Relaxed crystal structures

TlAg4S3 (P4/mmm), relaxed in r2SCAN:
{"group": "P4/mmm", "cell": {"a": 4.248, "c": 9.661}, "sites": [["Tl", "1a", 0, 0, 0], ["S", "1b", 0, 0, 0.5], ["S", "2h", 0.5, 0.5, 0.1801], ["Ag", "4i", 0, 0.5, 0.3253]]}

La4AsS3 (I4/mmm), relaxed in r2SCAN:
{"group": "I4/mmm", "cell": {"a": 5.974, "c": 11.929}, "sites": [["La", "4c", 0, 0.5, 0], ["La", "4e", 0, 0, 0.2515], ["As", "2a", 0, 0, 0], ["S", "2b", 0, 0, 0.5], ["S", "4d", 0, 0.5, 0.25]]}

Ac4AsS3 (I4/mmm), relaxed in r2SCAN:
{"group": "I4/mmm", "cell": {"a": 6.197, "c": 12.363}, "sites": [["Ac", "4c", 0, 0.5, 0], ["Ac", "4e", 0, 0, 0.2509], ["As", "2a", 0, 0, 0], ["S", "2b", 0, 0, 0.5], ["S", "4d", 0, 0.5, 0.25]]}

Ac4SbS3 (I4/mmm), relaxed in r2SCAN:
{"group": "I4/mmm", "cell": {"a": 6.323, "c": 12.54}, "sites": [["Ac", "4c", 0, 0.5, 0], ["Ac", "4e", 0, 0, 0.2585], ["Sb", "2a", 0, 0, 0], ["S", "2b", 0, 0, 0.5], ["S", "4d", 0, 0.5, 0.25]]}

Ac4SbS3 (R-3m), relaxed in r2SCAN:
{"group": "R-3m", "cell": {"a": 4.456, "c": 43.211}, "sites": [["Sb", "3a", 0, 0, 0], ["Ac", "6c", 0, 0, 0.1275], ["S", "6c", 0, 0, 0.245], ["Ac", "6c", 0, 0, 0.3806], ["S", "3b", 0, 0, 0.5]]}

Ac4SbS3 (C2/m), relaxed in r2SCAN:
{"group": "C2/m", "cell": {"a": 14.707, "b": 4.453, "c": 7.689, "beta": 99.7}, "sites": [["Sb", "2a", 0, 0, 0], ["S", "2d", 0, 0.5, 0.5], ["S", "4i", 0.2555, 0, 0.749], ["Ac", "4i", 0.1281, 0, 0.3875], ["Ac", "4i", 0.6343, 0, 0.8664]]}

Ac4GeS3 (I4/mmm), relaxed in r2SCAN:
{"group": "I4/mmm", "cell": {"a": 6.225, "c": 12.476}, "sites": [["Ac", "4c", 0, 0.5, 0], ["Ac", "4e", 0, 0, 0.2498], ["Ge", "2a", 0, 0, 0], ["S", "2b", 0, 0, 0.5], ["S", "4d", 0, 0.5, 0.25]]}

Ac4AsS3 (C2/m), relaxed in r2SCAN:
{"group": "C2/m", "cell": {"a": 14.517, "b": 4.382, "c": 7.562, "beta": 99.78}, "sites": [["As", "2a", 0, 0, 0], ["S", "2d", 0, 0.5, 0.5], ["S", "4i", 0.2523, 0, 0.7485], ["Ac", "4i", 0.1248, 0, 0.3771], ["Ac", "4i", 0.6267, 0, 0.8736]]}

Ac4AsS3 (R-3m), relaxed in r2SCAN:
{"group": "R-3m", "cell": {"a": 4.389, "c": 42.611}, "sites": [["As", "3a", 0, 0, 0], ["Ac", "6c", 0, 0, 0.1265], ["S", "6c", 0, 0, 0.2477], ["Ac", "6c", 0, 0, 0.3764], ["S", "3b", 0, 0, 0.5]]}

Ac4AsS3 (Cmmm), relaxed in r2SCAN:
{"group": "Cmmm", "cell": {"a": 12.372, "b": 8.737, "c": 4.389}, "sites": [["As", "2a", 0, 0, 0], ["S", "2b", 0.5, 0, 0], ["S", "4f", 0.25, 0.25, 0.5], ["Ac", "4g", 0.2515, 0, 0], ["Ac", "4j", 0, 0.2534, 0.5]]}
